Relaxed point defects in ErAgTe2 (P3m1)

Each is one defect in a periodic cell, named by the atoms that it adds and removes. Nearby atoms may have rearranged, and its site needn't be the most stable one. Unless it was free, the lattice is the bulk crystal's, which may come from another functional.

One Te vacancy (Ag12Er12Te23, charge +2), loosely relaxed in r2SCAN:
47
Lattice="8.882 0 -7.348 -4.441 7.692 -7.348 4.441 7.692 7.348" pbc="T T T"
Te 2.409 6.295 -9.038
Te 6.675 6.475 -9.003
Te 4.474 10.217 -9.014
Er 0.234 7.565 -7.637
Er 6.649 3.889 -7.411
Er 6.657 11.489 -7.352
Er 4.483 7.714 -7.327
Er 8.847 7.716 -7.311
Te 6.77 1.256 -5.658
Te 8.903 12.944 -5.669
Te 8.961 5.033 -5.647
Te 4.458 5.112 -5.553
Te -0.03 5.237 -5.643
Te 2.104 8.938 -5.648
Te 4.438 12.815 -5.567
Te 6.656 8.984 -5.503
Ag 4.58 2.54 -4.365
Ag 6.755 6.301 -4.372
Ag 2.237 6.388 -4.415
Ag 4.293 10.242 -4.366
Ag 8.935 10.408 -4.377
Ag 6.652 14.103 -4.415
Ag -2.232 4.831 -3.88
Ag 7.434 3.384 -3.844
Ag 1.429 11.056 -3.842
Te 10.895 6.309 -1.717
Te 2.227 6.636 -1.686
Te -0.049 10.232 -1.657
Te 4.398 2.548 -1.609
Te 0.057 2.553 -1.608
Te 6.637 6.429 -1.624
Te 8.869 10.245 -1.627
Te 4.461 10.266 -1.62
Te 2.218 14.158 -1.611
Er 2.23 4.122 -0.277
Er 13.077 7.564 -0.31
Er 2.19 11.509 -0.056
Er 6.711 3.84 -0.049
Er 4.484 7.731 0.044
Er 8.826 7.716 0.021
Er 6.669 11.48 0.04
Te 4.369 5.036 1.712
Te 2.226 9.003 1.805
Te 6.666 8.962 1.874
Ag 2.218 6.423 2.896
Ag 6.591 6.279 2.982
Ag 4.405 10.385 2.983

One Te vacancy (Ag12Er12Te23, charge -2), loosely relaxed in r2SCAN:
47
Lattice="8.882 0 -7.348 -4.441 7.692 -7.348 4.441 7.692 7.348" pbc="T T T"
Te 6.646 6.464 -9.122
Te 4.454 10.319 -9.107
Te 2.238 6.36 -8.948
Er 6.714 11.599 -7.487
Er 6.745 3.97 -7.365
Er 4.449 7.781 -7.425
Er 2.267 11.513 -7.378
Er 0.042 7.51 -7.203
Er -4.131 7.878 -6.903
Te 6.666 9.073 -5.652
Te 4.473 5.156 -5.587
Te 8.815 5.481 -5.565
Te 2.215 8.998 -5.586
Te 4.501 12.801 -5.56
Te 0.11 4.881 -5.499
Te 8.907 12.795 -5.502
Te 6.652 1.42 -5.427
Ag -1.793 9.22 -5.391
Ag 9.19 2.698 -4.988
Ag -2.026 6.645 -4.802
Ag 2.196 6.447 -4.396
Ag 6.689 14.185 -4.377
Ag 6.525 6.557 -4.256
Ag 4.391 10.198 -4.302
Ag 8.931 10.239 -4.301
Ag 4.408 2.648 -4.151
Te 0.04 10.365 -1.734
Te 2.268 6.463 -1.622
Te 4.472 10.2 -1.562
Te 8.977 10.248 -1.561
Te 0.057 2.553 -1.505
Te 6.725 6.458 -1.529
Te 11.344 6.601 -1.459
Te 2.228 14.15 -1.513
Te 4.334 2.506 -1.395
Er -0.038 7.811 -0.209
Er 2.199 11.526 0.004
Er 6.706 11.493 -0.007
Er 2.134 3.993 0.119
Er 4.47 7.644 0.121
Er 9.026 7.706 0.07
Te 4.467 5.023 1.834
Te 2.191 8.933 1.764
Te 6.753 8.918 1.848
Ag 2.352 6.329 3.146
Ag 6.636 6.31 3.066
Ag 4.445 9.989 3.109

One Te vacancy (Ag12Er12Te23, charge -1, atomic moments summing to 0.6 μB), loosely relaxed in r2SCAN:
47
Lattice="8.882 0 -7.348 -4.441 7.692 -7.348 4.441 7.692 7.348" pbc="T T T"
Te 4.487 10.299 -9.069
Te 2.281 6.349 -8.971
Te 6.649 6.483 -9.05
Er 6.716 3.939 -7.374
Er 4.438 7.773 -7.366
Er 6.737 11.571 -7.44
Er 2.246 3.811 -7.303
Er 0.102 7.533 -7.32
Er -4.265 7.807 -7.071
Te 4.484 5.147 -5.56
Te 2.177 9.018 -5.602
Te 6.657 9.054 -5.603
Te 4.492 12.793 -5.557
Te 6.697 1.402 -5.453
Te 0.033 5.019 -5.5
Te 8.857 5.313 -5.545
Ag -1.67 9.269 -5.482
Te 8.938 12.84 -5.5
Ag 9.246 2.546 -4.773
Ag -2.122 6.743 -4.656
Ag 2.226 6.459 -4.406
Ag 6.681 14.172 -4.398
Ag 6.604 6.525 -4.276
Ag 4.377 10.194 -4.292
Ag 8.901 10.268 -4.3
Ag 4.431 2.63 -4.179
Te 0.035 10.324 -1.704
Te 2.255 6.49 -1.63
Te 4.473 10.213 -1.555
Te 8.933 10.256 -1.562
Te 0.057 2.559 -1.533
Te 6.713 6.463 -1.547
Te 11.269 6.546 -1.502
Te 2.219 14.147 -1.534
Te 4.348 2.522 -1.437
Er 6.711 3.842 -0.051
Er -0.023 7.797 -0.107
Er 2.201 11.516 -0.018
Er 2.152 4.023 0.053
Er 4.464 7.648 0.119
Er 8.989 7.702 0.068
Te 4.465 5.004 1.81
Te 2.203 8.957 1.808
Te 6.736 8.926 1.863
Ag 6.642 6.306 3.047
Ag 2.36 6.359 3.094
Ag 4.46 10.11 3.067

One Ag vacancy (Ag11Er12Te24, charge -1), loosely relaxed in r2SCAN:
47
Lattice="8.882 0 -7.348 -4.441 7.692 -7.348 4.441 7.692 7.348" pbc="T T T"
Te 4.437 10.263 -9.059
Te 6.637 6.441 -8.972
Te 2.189 6.447 -8.947
Er 2.22 3.882 -7.366
Er 6.668 3.86 -7.379
Er 4.421 7.77 -7.379
Er 2.293 11.522 -7.383
Er 6.605 11.495 -7.381
Er 8.87 7.622 -7.313
Er -0.065 7.74 -7.319
Te 6.732 1.334 -5.591
Te 8.885 5.039 -5.586
Te -0.017 5.133 -5.577
Te 4.44 5.14 -5.58
Te -2.296 9.025 -5.585
Te 8.869 12.814 -5.573
Te 2.193 8.985 -5.541
Te 6.665 8.951 -5.538
Te 4.46 12.841 -5.541
Ag 4.498 2.545 -4.374
Ag 6.721 6.35 -4.356
Ag 2.215 6.397 -4.362
Ag -2.236 6.472 -4.383
Ag 8.901 10.246 -4.364
Ag 4.438 10.254 -4.359
Ag 6.682 14.188 -4.354
Ag -0.074 10.233 -4.348
Te 0 2.571 -1.642
Te 4.458 2.584 -1.62
Te 2.226 6.427 -1.618
Te 6.699 6.425 -1.602
Te 11.096 6.4 -1.619
Te -0.017 10.225 -1.594
Te 4.433 10.273 -1.608
Te 8.865 10.268 -1.619
Te 2.213 14.093 -1.618
Er 2.223 3.847 -0.023
Er 4.467 7.683 -0.021
Er 8.949 7.726 0.034
Er 2.191 11.526 -0.009
Te 4.457 5.123 1.768
Te 2.226 8.951 1.773
Te 6.674 8.99 1.768
Ag 2.18 6.35 2.976
Ag 6.66 6.424 2.988
Ag 4.439 10.252 2.974
Er 4.433 7.7 7.333

One Er vacancy (Ag12Er11Te24, charge -3), relaxed in r2SCAN:
47
Lattice="8.882 0 -7.348 -4.441 7.692 -7.348 4.441 7.692 7.348" pbc="T T T"
Te 2.231 6.408 -8.97
Te 6.654 6.42 -8.97
Te 4.44 10.257 -8.965
Er 2.224 3.848 -7.354
Er 6.712 3.761 -7.411
Er -0.095 7.688 -7.411
Er 4.444 7.695 -7.366
Er 2.223 11.533 -7.356
Er 6.715 11.632 -7.396
Te 6.66 1.285 -5.596
Te 4.441 5.126 -5.586
Te 8.852 5.113 -5.581
Te 0.016 5.153 -5.579
Te -2.197 8.978 -5.605
Te 2.233 8.974 -5.584
Te 6.663 8.954 -5.577
Te 4.455 12.787 -5.571
Te 8.884 12.804 -5.589
Ag 4.526 2.498 -4.383
Ag 8.901 2.502 -4.378
Ag -2.249 6.427 -4.389
Ag -0.074 10.204 -4.377
Ag 8.891 10.343 -4.375
Ag 6.692 14.118 -4.388
Ag 2.246 6.404 -4.33
Ag 6.654 6.407 -4.316
Ag 4.444 10.222 -4.321
Te 0.004 2.617 -1.633
Te 4.439 2.6 -1.625
Te 2.239 6.429 -1.584
Te 6.651 6.422 -1.572
Te 11.074 6.406 -1.62
Te 0.023 10.25 -1.619
Te 4.435 10.245 -1.575
Te 8.852 10.231 -1.617
Te 2.238 14.083 -1.619
Er 2.156 3.77 -0.019
Er -0.003 7.692 -0.007
Er 4.444 7.69 0.044
Er 8.988 7.671 0.001
Er 2.185 11.632 -0.012
Te 4.458 5.123 1.771
Te 2.212 8.954 1.777
Te 6.653 8.986 1.777
Ag 2.196 6.37 3.008
Ag 6.689 6.403 3.012
Ag 4.432 10.271 3

One interstitial Te atom (Ag12Er12Te25, charge -2), relaxed in r2SCAN:
49
Lattice="8.882 0 -7.348 -4.441 7.692 -7.348 4.441 7.692 7.348" pbc="T T T"
Te 6.973 6.268 -9.046
Te 2.107 6.489 -9.033
Te 4.34 10.281 -8.907
Er 4.626 7.531 -7.829
Er 6.648 3.718 -7.472
Er 2.342 3.93 -7.446
Er 6.57 11.475 -7.211
Er -0.013 7.894 -7.097
Er 1.967 11.299 -7.033
Te -2.868 8.639 -5.922
Te 6.538 1.185 -5.771
Te 4.509 5.105 -5.766
Te 2.779 8.533 -5.836
Te 0.075 5.113 -5.673
Te 4.33 12.92 -5.691
Te 8.817 4.955 -5.585
Te 6.638 8.876 -5.564
Te 8.796 12.913 -5.607
Te -0.119 10.143 -4.987
Ag 8.909 10.277 -4.686
Ag 4.378 2.573 -4.47
Ag 4.429 10.378 -4.523
Ag 6.669 6.333 -4.362
Ag 6.551 14.04 -4.381
Ag -1.693 6.81 -4.321
Ag 8.785 2.453 -4.25
Ag 2.055 13.346 -4.154
Ag 1.125 7.316 -3.959
Ag 1.946 10.67 -3.175
Te 8.858 10.277 -1.871
Te 10.765 6.143 -1.783
Te 4.391 2.532 -1.685
Te 0.104 2.57 -1.659
Te 6.591 6.213 -1.667
Te 4.391 10.577 -1.743
Te 2.2 6.326 -1.632
Te 2.226 14.121 -1.601
Te -0.116 10.161 -1.362
Er 12.999 7.546 -0.506
Er 4.465 7.883 -0.468
Er 8.73 7.746 -0.225
Er 2.086 11.599 0.111
Er 0.123 7.605 0.182
Er 2.39 3.681 0.288
Te 4.394 5.697 1.467
Te 6.618 9.013 1.539
Te 2.35 8.991 1.775
Ag 2.083 6.333 2.858
Ag 4.543 10.329 2.999

One interstitial Er atom (Ag12Er13Te24, charge +3), loosely relaxed in r2SCAN:
49
Lattice="8.882 0 -7.348 -4.441 7.692 -7.348 4.441 7.692 7.348" pbc="T T T"
Er 4.442 7.698 -10.794
Te 2.296 6.44 -8.984
Te 6.599 6.475 -8.979
Te 4.42 10.173 -8.984
Er 6.67 3.82 -7.366
Er -0.024 7.707 -7.364
Er 6.683 11.554 -7.375
Er 4.438 7.682 -7.041
Te 0.139 5.096 -5.684
Te 8.85 5.265 -5.685
Te 4.346 12.72 -5.688
Te 4.455 5.043 -5.562
Te 2.158 8.997 -5.567
Te 6.72 9.019 -5.571
Te 6.78 1.202 -5.531
Te -2.346 8.907 -5.521
Te 8.893 12.952 -5.529
Ag 4.495 2.453 -4.386
Ag 8.853 2.896 -4.376
Ag -1.944 6.239 -4.379
Ag 2.312 6.449 -4.39
Ag 6.587 6.453 -4.401
Ag 4.444 10.165 -4.391
Ag -0.093 10.254 -4.391
Ag 8.934 10.336 -4.388
Ag 6.403 13.908 -4.384
Te -0.022 2.631 -1.679
Te 6.627 6.377 -1.666
Te 11.054 6.368 -1.68
Te 2.204 6.457 -1.66
Te 4.487 10.255 -1.661
Te 2.287 14.09 -1.677
Te 4.352 2.53 -1.641
Te 8.959 10.209 -1.643
Te 0.012 10.351 -1.645
Er 6.512 3.843 -0.072
Er 2.182 3.926 -0.07
Er 8.829 7.62 -0.078
Er 0.072 7.83 -0.072
Er 6.741 11.411 -0.069
Er 2.313 11.533 -0.071
Er 4.441 7.696 -0.043
Te 4.392 5.115 1.753
Te 6.701 8.931 1.753
Te 2.238 9.029 1.756
Ag 6.638 6.358 2.927
Ag 2.209 6.462 2.92
Ag 4.502 10.244 2.922
Er 4.444 7.697 7.061

One interstitial Er atom (Ag12Er13Te24, charge +2, atomic moments summing to 0.7 μB), relaxed in r2SCAN:
49
Lattice="8.882 0 -7.348 -4.441 7.692 -7.348 4.441 7.692 7.348" pbc="T T T"
Er 4.446 7.681 -10.807
Te 2.228 6.407 -8.998
Te 6.67 6.429 -8.986
Te 4.43 10.241 -8.986
Er -0.012 7.702 -7.354
Er 6.678 11.548 -7.356
Er 6.665 3.829 -7.346
Er 4.445 7.681 -7.273
Te 0.142 5.081 -5.68
Te 8.861 5.264 -5.675
Te 4.33 12.728 -5.695
Te 4.445 5.082 -5.583
Te 2.183 8.989 -5.591
Te 6.694 9.005 -5.58
Te 6.76 1.214 -5.51
Te -2.326 8.916 -5.51
Te 8.893 12.937 -5.518
Ag 4.48 2.493 -4.412
Ag 8.857 2.902 -4.369
Ag -1.913 6.239 -4.369
Ag 6.591 6.441 -4.394
Ag 2.296 6.458 -4.376
Ag -0.068 10.241 -4.406
Ag 4.441 10.181 -4.386
Ag 8.914 10.321 -4.407
Ag 6.382 13.888 -4.384
Te 4.344 2.529 -1.653
Te -0.018 2.617 -1.655
Te 6.633 6.389 -1.658
Te 11.075 6.376 -1.659
Te 4.474 10.259 -1.653
Te 2.263 14.102 -1.653
Te 2.205 6.45 -1.647
Te 8.965 10.208 -1.648
Te 0.006 10.358 -1.647
Er 6.527 3.821 -0.086
Er 2.182 3.911 -0.056
Er 8.848 7.627 -0.071
Er 0.044 7.827 -0.064
Er 6.751 11.435 -0.076
Er 2.3 11.545 -0.06
Er 4.439 7.694 -0.046
Te 4.406 5.113 1.744
Te 6.692 8.935 1.737
Te 2.238 9.017 1.749
Ag 2.23 6.452 2.94
Ag 4.492 10.227 2.946
Ag 6.635 6.374 2.952
Er 4.439 7.702 7.172

Te in place of one Ag atom (Ag11Er12Te25, charge +3), loosely relaxed in r2SCAN:
48
Lattice="8.882 0 -7.348 -4.441 7.692 -7.348 4.441 7.692 7.348" pbc="T T T"
Te 2.351 6.373 -8.98
Te 6.634 6.503 -8.977
Te 4.452 10.21 -8.648
Er 6.657 3.882 -7.545
Er 0.148 7.562 -7.438
Er 6.813 11.651 -7.178
Er 4.47 7.51 -7.137
Te 6.668 1.261 -5.653
Te 8.876 5.141 -5.678
Te 0.031 5.136 -5.569
Te -2.25 9.086 -5.633
Te 4.429 12.808 -5.558
Te 4.519 4.974 -5.504
Te 2.181 8.945 -5.541
Te 6.684 9.003 -5.53
Te 8.993 12.954 -5.521
Ag 2.324 6.361 -4.419
Ag 6.696 6.434 -4.418
Ag -2.057 6.577 -4.372
Ag 4.405 10.217 -4.372
Ag 0.034 10.31 -4.351
Ag 8.875 10.375 -4.382
Ag 6.654 14.064 -4.386
Ag 4.421 2.399 -4.29
Te 8.803 2.438 -4.062
Te 0.002 2.58 -1.722
Te 6.545 6.311 -1.657
Te 2.183 6.514 -1.672
Te 2.29 14.103 -1.659
Te 4.445 2.509 -1.562
Te 11.037 6.387 -1.6
Te 8.878 10.172 -1.632
Te 4.451 10.271 -1.628
Te -0.024 10.361 -1.618
Er 2.199 3.95 -0.193
Er 8.71 7.581 -0.102
Er -0.013 7.831 -0.071
Er 4.394 7.735 -0.02
Er 6.683 11.476 -0.017
Er 2.266 11.559 -0.015
Er 6.484 3.898 0.163
Te 4.312 5.172 1.819
Te 6.66 8.933 1.77
Te 2.175 8.994 1.778
Ag 6.614 6.342 2.939
Ag 4.425 10.242 2.871
Ag 2.07 6.484 3.012
Er 4.471 7.69 7.155

Te in place of one Ag atom (Ag11Er12Te25, charge +1), loosely relaxed in r2SCAN:
48
Lattice="8.882 0 -7.348 -4.441 7.692 -7.348 4.441 7.692 7.348" pbc="T T T"
Te 4.407 9.343 -11.336
Te 2.319 6.428 -8.953
Te 6.614 6.581 -8.975
Te 4.447 10.279 -8.64
Er 6.693 3.969 -7.559
Er 0.077 7.588 -7.416
Er 8.87 7.698 -7.302
Er 6.77 11.595 -7.19
Er 4.45 7.647 -7.125
Te 6.575 1.381 -5.778
Te 8.868 5.069 -5.698
Te -2.181 9.122 -5.718
Te 4.481 5.021 -5.555
Te 0.017 5.115 -5.582
Te 2.135 8.976 -5.496
Te 4.443 12.852 -5.535
Te 8.969 12.943 -5.536
Te 6.7 8.993 -5.439
Ag 2.294 6.369 -4.445
Ag 6.706 6.358 -4.427
Ag -2.08 6.561 -4.38
Ag 4.401 10.238 -4.392
Ag 8.933 10.367 -4.382
Ag 6.683 14.165 -4.379
Ag 0.019 10.381 -4.274
Ag 4.402 2.482 -4.248
Te 0.007 2.584 -1.728
Te 6.584 6.324 -1.657
Te 2.197 6.565 -1.697
Te 2.247 14.097 -1.652
Te 11.078 6.351 -1.632
Te 8.888 10.226 -1.64
Te -0.044 10.285 -1.561
Te 4.443 10.304 -1.639
Te 4.448 2.548 -1.542
Er 2.168 4.006 -0.192
Er 8.791 7.601 -0.131
Er 4.436 7.746 -0.044
Er 2.227 11.531 -0.024
Er 6.68 11.525 -0.041
Er 6.541 3.898 0.155
Te 6.698 8.958 1.726
Te 4.335 5.197 1.782
Te 2.215 8.979 1.774
Ag 6.607 6.388 2.942
Ag 4.473 10.212 2.885
Ag 2.046 6.419 2.98
Er 4.436 7.693 7.192

Te in place of one Er atom (Ag12Er11Te25, charge +1), relaxed in r2SCAN:
48
Lattice="8.882 0 -7.348 -4.441 7.692 -7.348 4.441 7.692 7.348" pbc="T T T"
Te 2.174 6.448 -8.952
Te 6.652 6.36 -8.961
Te 4.501 10.287 -8.954
Er 4.447 7.686 -7.378
Er 6.572 3.847 -7.254
Er 0.055 7.774 -7.25
Er 6.71 11.461 -7.247
Te 6.702 1.254 -5.613
Te -0.009 5.12 -5.565
Te 8.896 5.108 -5.582
Te -2.264 8.957 -5.621
Te 4.452 12.842 -5.577
Te 8.888 12.871 -5.6
Te 4.39 5.144 -5.533
Te 6.671 8.915 -5.533
Te 2.262 9.023 -5.538
Ag 4.517 2.525 -4.405
Ag -2.208 6.425 -4.356
Ag 2.166 6.461 -4.355
Ag -0.074 10.204 -4.387
Ag 8.89 10.333 -4.408
Ag 8.879 2.552 -4.345
Ag 6.669 6.324 -4.348
Ag 4.513 10.296 -4.346
Ag 6.671 14.091 -4.341
Te -0.008 2.608 -1.656
Te 11.069 6.383 -1.653
Te 4.459 2.559 -1.632
Te 2.223 6.363 -1.614
Te 6.718 6.443 -1.607
Te -0.008 10.248 -1.619
Te 4.391 10.296 -1.605
Te 8.874 10.29 -1.63
Te 2.275 14.073 -1.635
Er 6.703 3.859 -0.051
Er 4.441 7.699 -0.052
Er -0.008 7.655 -0.047
Er 6.638 11.564 -0.038
Er 2.315 3.84 0.054
Er 8.853 7.781 0.056
Er 2.166 11.455 0.089
Te 4.499 5.119 1.773
Te 2.203 8.909 1.798
Te 6.636 8.996 1.783
Ag 4.39 10.259 2.948
Ag 2.255 6.322 2.953
Ag 6.696 6.438 2.981
Te 4.449 7.684 6.928

Te in place of one Er atom (Ag12Er11Te25, charge -1), relaxed in r2SCAN:
48
Lattice="8.882 0 -7.348 -4.441 7.692 -7.348 4.441 7.692 7.348" pbc="T T T"
Te 2.208 6.44 -8.953
Te 6.654 6.402 -8.952
Te 4.459 10.262 -8.939
Er 4.451 7.689 -7.366
Er 6.555 3.814 -7.285
Er 2.206 3.874 -7.337
Er 8.873 7.664 -7.343
Er 0.037 7.805 -7.277
Er 2.255 11.546 -7.332
Er 6.744 11.462 -7.27
Te 6.715 1.261 -5.65
Te 8.82 5.089 -5.58
Te 0.021 5.203 -5.57
Te -2.251 8.946 -5.646
Te 4.502 12.77 -5.56
Te 8.881 12.863 -5.635
Te 4.398 5.152 -5.519
Te 6.666 8.903 -5.519
Te 2.282 9.008 -5.519
Ag 4.615 2.494 -4.4
Ag -2.249 6.417 -4.361
Ag -0.121 10.133 -4.396
Ag 8.855 10.416 -4.402
Ag 6.691 14.135 -4.359
Ag 8.913 2.512 -4.343
Ag 6.661 6.343 -4.252
Ag 2.203 6.454 -4.267
Ag 4.506 10.255 -4.251
Te 0 2.92 -1.688
Te 10.769 6.223 -1.68
Te 2.525 13.935 -1.658
Te 4.457 2.628 -1.612
Te 0.045 10.236 -1.608
Te 8.829 10.236 -1.611
Te 2.252 6.401 -1.53
Te 6.647 6.441 -1.518
Te 4.42 10.245 -1.515
Er 2.286 3.826 0.125
Er 4.439 7.697 0.096
Er 8.863 7.753 0.139
Er 2.174 11.495 0.14
Te 4.501 5.118 1.87
Te 2.192 8.926 1.875
Te 6.641 9.017 1.876
Ag 2.169 6.292 2.934
Ag 4.38 10.357 2.928
Ag 6.785 6.41 2.962
Te 4.425 7.686 5.794

Te in place of one Er atom (Ag12Er11Te25, charge -3), loosely relaxed in r2SCAN:
48
Lattice="8.882 0 -7.348 -4.441 7.692 -7.348 4.441 7.692 7.348" pbc="T T T"
Te 4.501 10.202 -8.966
Te 6.624 6.439 -8.896
Te 2.198 6.476 -8.944
Er -0.439 7.631 -7.706
Er 2.335 11.48 -7.356
Er 6.614 3.796 -7.272
Er 4.418 7.702 -7.292
Er 6.673 11.576 -7.26
Er 8.824 7.643 -7.246
Te 6.71 1.238 -5.64
Te 0.02 5.266 -5.594
Te 2.161 8.939 -5.627
Te 4.418 12.823 -5.555
Te 8.915 12.823 -5.561
Te 4.384 5.122 -5.536
Te 8.872 5.071 -5.499
Te 6.638 8.945 -5.457
Te -2.003 9.077 -5.451
Ag 8.946 2.417 -4.401
Ag 4.61 2.48 -4.378
Ag 4.3 10.235 -4.366
Ag 8.927 10.35 -4.368
Ag 6.648 6.351 -4.328
Ag -2.268 6.483 -4.33
Ag 6.669 14.073 -4.349
Ag 2.261 6.465 -4.232
Ag 0.097 10.316 -4.152
Te 2.719 13.198 -2.062
Te -0.044 3.014 -1.687
Te 4.477 2.666 -1.628
Te 10.977 6.259 -1.599
Te 6.679 6.378 -1.59
Te 4.473 10.156 -1.58
Te 8.862 10.245 -1.595
Te 2.212 6.452 -1.507
Te 0.023 10.184 -1.438
Er 2.223 3.804 0.049
Er 8.987 7.635 -0.018
Er 4.496 7.653 0.01
Er 6.622 11.565 -0.04
Er 2.205 11.429 0.245
Te 6.716 9.02 1.721
Te 4.571 5.091 1.758
Te 2.253 8.846 1.916
Ag 4.453 10.394 2.921
Ag 2.29 6.193 3.057
Ag 4.954 7.459 3.292
Te 5.598 7.787 5.919

Te in place of one Er atom (Ag12Er11Te25, charge -2, atomic moments summing to 0.6 μB), loosely relaxed in r2SCAN:
48
Lattice="8.882 0 -7.348 -4.441 7.692 -7.348 4.441 7.692 7.348" pbc="T T T"
Te 2.261 6.458 -8.961
Te 4.513 10.219 -8.95
Te 6.651 6.418 -8.904
Er -0.199 7.648 -7.518
Er 2.312 11.473 -7.363
Er 6.605 3.787 -7.265
Er 4.45 7.689 -7.309
Er 8.844 7.67 -7.286
Er 6.682 11.543 -7.202
Te 6.745 1.225 -5.644
Te 0.063 5.227 -5.561
Te 2.177 8.927 -5.621
Te 8.934 12.83 -5.56
Te 4.398 5.108 -5.544
Te 8.864 5.09 -5.53
Te 6.657 8.935 -5.459
Te -2.085 9.03 -5.523
Te 4.394 12.824 -5.545
Ag 4.637 2.453 -4.396
Ag 8.934 2.472 -4.377
Ag 4.345 10.252 -4.38
Ag 8.955 10.342 -4.398
Ag 6.66 14.044 -4.374
Ag 6.634 6.342 -4.33
Ag -2.222 6.46 -4.332
Ag 2.285 6.439 -4.229
Ag 0.021 10.273 -4.223
Te 2.722 13.468 -1.97
Te -0.036 3.004 -1.673
Te 4.428 2.601 -1.635
Te 11.005 6.281 -1.558
Te 6.719 6.366 -1.597
Te 4.463 10.19 -1.595
Te 8.879 10.234 -1.613
Te 2.227 6.444 -1.517
Te 0.032 10.231 -1.483
Er 4.524 7.658 -0.044
Er 8.969 7.674 0.036
Er 6.648 11.55 -0.047
Er 2.251 3.835 0.087
Er 2.223 11.448 0.216
Te 6.717 9.001 1.737
Te 4.574 5.097 1.754
Te 2.273 8.836 1.892
Ag 4.436 10.405 2.944
Ag 2.239 6.113 3.093
Ag 4.819 7.522 3.222
Te 5.166 7.706 5.916

Ag in place of one Te atom (Ag13Er12Te23, charge +1), relaxed in r2SCAN:
48
Lattice="8.882 0 -7.348 -4.441 7.692 -7.348 4.441 7.692 7.348" pbc="T T T"
Te 2.269 6.382 -8.969
Te 6.67 6.475 -8.971
Te 4.449 10.229 -8.968
Er 6.672 3.861 -7.411
Er 0.09 7.634 -7.413
Er 6.648 11.521 -7.353
Er 2.235 3.832 -7.329
Er 4.451 7.681 -7.315
Er 8.887 7.709 -7.315
Te 6.704 1.296 -5.566
Te 4.476 5.1 -5.556
Te 8.897 5.089 -5.566
Ag -2.231 8.977 -5.647
Te 2.163 8.985 -5.557
Te 4.432 12.82 -5.568
Te 8.9 12.867 -5.567
Te -0.03 5.157 -5.549
Te 6.651 8.988 -5.539
Ag 8.936 2.534 -4.367
Ag 2.251 6.401 -4.398
Ag 6.692 6.415 -4.352
Ag -2.225 6.479 -4.374
Ag -0.083 10.22 -4.365
Ag 4.407 10.253 -4.354
Ag 8.878 10.287 -4.368
Ag 6.644 14.102 -4.374
Ag 4.455 2.533 -4.322
Te 11.043 6.379 -1.655
Te 0.049 2.54 -1.578
Te 4.402 2.548 -1.566
Te 6.649 6.417 -1.606
Te 2.216 6.471 -1.636
Te -0.022 10.242 -1.621
Te 4.453 10.28 -1.605
Te 8.879 10.262 -1.616
Te 2.208 14.156 -1.581
Er 2.225 3.964 -0.061
Er 13.206 7.632 -0.073
Er 6.671 3.85 -0.028
Er 4.441 7.722 -0.003
Er 8.867 7.699 -0.01
Er 2.216 11.554 -0.042
Te 4.427 5.08 1.785
Te 2.23 9.017 1.791
Te 6.671 8.954 1.796
Ag 2.22 6.44 2.933
Ag 6.644 6.382 3.012
Ag 4.48 10.267 3.016

Ag in place of one Te atom (Ag13Er12Te23, charge +3), relaxed in r2SCAN:
48
Lattice="8.882 0 -7.348 -4.441 7.692 -7.348 4.441 7.692 7.348" pbc="T T T"
Te 2.246 6.344 -8.96
Te 6.618 6.319 -8.924
Er 6.635 3.719 -7.372
Er 0.022 7.615 -7.365
Er -4.328 7.726 -7.283
Er 4.424 7.267 -7.159
Er 6.966 11.639 -7.118
Te 2.323 8.918 -5.657
Te 6.586 8.949 -5.718
Te 4.453 12.666 -5.685
Te 8.875 5.215 -5.586
Te 6.623 1.152 -5.497
Te 0.041 5.079 -5.544
Te -2.1 8.938 -5.48
Te 4.428 4.897 -5.446
Te 8.995 12.841 -5.425
Ag 8.89 2.555 -5.06
Ag 2.272 6.383 -4.357
Ag 0.202 10.196 -4.354
Ag 4.402 2.264 -4.267
Ag -2.042 6.409 -4.284
Ag 6.372 6.508 -4.337
Ag 4.461 10.173 -4.292
Ag 8.7 10.225 -4.346
Ag 6.623 13.909 -4.349
Ag 8.838 6.029 -2.953
Te 0.009 2.532 -1.595
Te 4.476 2.538 -1.564
Te 2.218 6.372 -1.613
Te 4.412 10.196 -1.598
Te 8.858 10.155 -1.608
Te -0.016 10.322 -1.631
Te 2.218 14.1 -1.622
Te 6.53 6.348 -1.541
Te 11.18 6.374 -1.525
Er -0.012 7.722 -0.141
Er 2.224 3.811 -0.029
Er 6.615 11.433 -0.017
Er 2.281 11.553 -0.01
Er 4.312 7.738 0.096
Er 8.834 7.659 0.059
Er 6.397 3.897 0.234
Te 6.606 8.894 1.833
Te 2.116 9.009 1.798
Te 4.384 5.108 1.912
Ag 6.761 6.283 2.979
Ag 4.393 10.203 2.992
Ag 2.383 6.567 3.052

Ag in place of one Te atom (Ag13Er12Te23, charge -1), loosely relaxed in r2SCAN:
48
Lattice="8.882 0 -7.348 -4.441 7.692 -7.348 4.441 7.692 7.348" pbc="T T T"
Er 4.578 7.734 -14.405
Te 6.645 6.407 -9.101
Te 4.411 10.236 -9.082
Te 2.232 6.378 -8.984
Er 6.615 11.576 -7.466
Er 4.488 7.675 -7.429
Er 8.798 7.677 -7.417
Er 6.693 3.942 -7.321
Er -0.041 7.485 -7.313
Te 4.412 5.129 -5.563
Te 2.118 8.958 -5.611
Te 6.611 9.044 -5.621
Ag -2.034 9.083 -5.585
Te 4.43 12.769 -5.595
Te 0.129 4.867 -5.516
Te 8.798 5.324 -5.476
Te 8.795 12.688 -5.516
Te 6.676 1.371 -5.433
Ag -2.136 6.471 -5.231
Ag 9.171 2.635 -4.642
Ag 4.328 10.183 -4.385
Ag 6.633 14.126 -4.406
Ag 2.152 6.443 -4.348
Ag 6.503 6.539 -4.328
Ag 8.896 10.136 -4.285
Ag 0.02 10.411 -4.345
Ag 4.393 2.583 -4.193
Te 2.198 6.439 -1.599
Te 6.692 6.437 -1.585
Te 8.975 10.221 -1.561
Te -0.022 10.263 -1.635
Te 4.424 10.273 -1.643
Te 2.155 14.099 -1.626
Te 0.026 2.535 -1.462
Te 11.219 6.519 -1.519
Te 4.276 2.49 -1.437
Er 6.647 3.808 -0.081
Er 6.695 11.516 -0.076
Er 4.433 7.727 -0.025
Er 2.201 11.564 -0.002
Er 8.942 7.698 0.072
Er 2.119 3.96 0.154
Te 2.192 8.968 1.731
Te 4.466 5.194 1.753
Te 6.682 8.96 1.785
Ag 6.704 6.401 2.99
Ag 2.279 6.418 3.071
Ag 4.406 10.016 3.162
